Relaxed structures: P42/mnm IrO2(101) on P42/mnm TiO2(101)

1 cell of IrO2(101) on 1 of TiO2(101), with [010] along [010]; the film is strained by +2.6% and −0.3% in the plane and −1.0% along its normal. The learned potential PET-MAD placed the film on the substrate, for up to three pairs of terminations. DFT then relaxed up to 6 Å on each side of the interface, with the rest of the substrate held and the rest of the film rigid, and the same atoms of each slab alone.

The slab of P42/mnm TiO2(101) alone (32 O and 16 Ti atoms), relaxed in r2SCAN+rVV10:
48
Lattice="4.5875 0 0 0 5.4581 0 0 0 32" pbc="T T F"
O 0.961 1.795 6.587
O 1.33 4.523 6.588
Ti 0.228 0.342 7.392
Ti 2.066 3.07 7.392
O 3.197 1.435 8.032
O 3.683 4.165 8.033
O 0.923 0.213 9.065
O 1.37 2.943 9.065
Ti 2.401 1.361 9.745
Ti 4.48 4.089 9.742
O 3.674 2.569 10.534
O 3.206 5.298 10.534
O 1.404 1.347 11.502
O 0.891 4.076 11.504
Ti 0 2.554 12.27
Ti 2.294 5.283 12.27
O 3.689 0.998 13.027
O 3.192 3.727 13.027
O 0.898 2.507 14
O 1.396 5.237 14
Ti 0 0.952 14.756
Ti 2.294 3.681 14.756
O 3.192 2.125 15.512
O 3.689 4.854 15.512
O 0.898 0.905 16.485
O 1.396 3.634 16.485
Ti 2.294 2.078 17.242
Ti 0 4.807 17.242
O 3.192 0.522 17.998
O 3.689 3.251 17.998
O 1.396 2.032 18.971
O 0.898 4.761 18.971
Ti 2.294 0.476 19.727
Ti 0 3.205 19.727
O 3.696 1.67 20.497
O 3.185 4.399 20.498
O 1.384 0.453 21.458
O 0.909 3.182 21.458
Ti 0.095 1.661 22.249
Ti 2.199 4.39 22.249
O 3.669 0.073 22.935
O 3.212 2.802 22.935
O 0.906 1.597 23.956
O 1.388 4.326 23.956
Ti 2.51 2.668 24.614
Ti 4.37 5.397 24.614
O 3.27 1.228 25.404
O 3.611 3.957 25.405

The strained slab of P42/mnm IrO2(101) alone (10 Ir and 20 O atoms), relaxed in r2SCAN+rVV10:
30
Lattice="4.5875 0 0 0 5.4581 0 0 0 25.6" pbc="T T F"
O 1.402 2.676 7.001
O 0.894 5.405 7.001
Ir 2.188 1.141 7.737
Ir 0.108 3.87 7.737
O 3.704 2.212 8.453
O 3.179 4.94 8.453
O 1.451 0.841 9.529
O 0.845 3.57 9.529
Ir 4.566 1.937 10.244
Ir 2.318 4.666 10.244
O 3.734 0.302 11.023
O 3.151 3.032 11.024
O 0.854 1.712 12.038
O 1.443 4.442 12.038
Ir 0.001 0.076 12.799
Ir 2.296 2.807 12.8
O 3.147 1.168 13.566
O 3.736 3.898 13.568
O 1.449 2.59 14.592
O 0.847 5.319 14.59
Ir 2.273 0.943 15.366
Ir 0.022 3.671 15.366
O 3.762 2.011 16.086
O 3.123 4.742 16.087
O 1.42 0.68 17.156
O 0.872 3.409 17.158
Ir 4.468 1.737 17.884
Ir 2.413 4.464 17.885
O 3.713 0.182 18.652
O 3.165 2.911 18.654
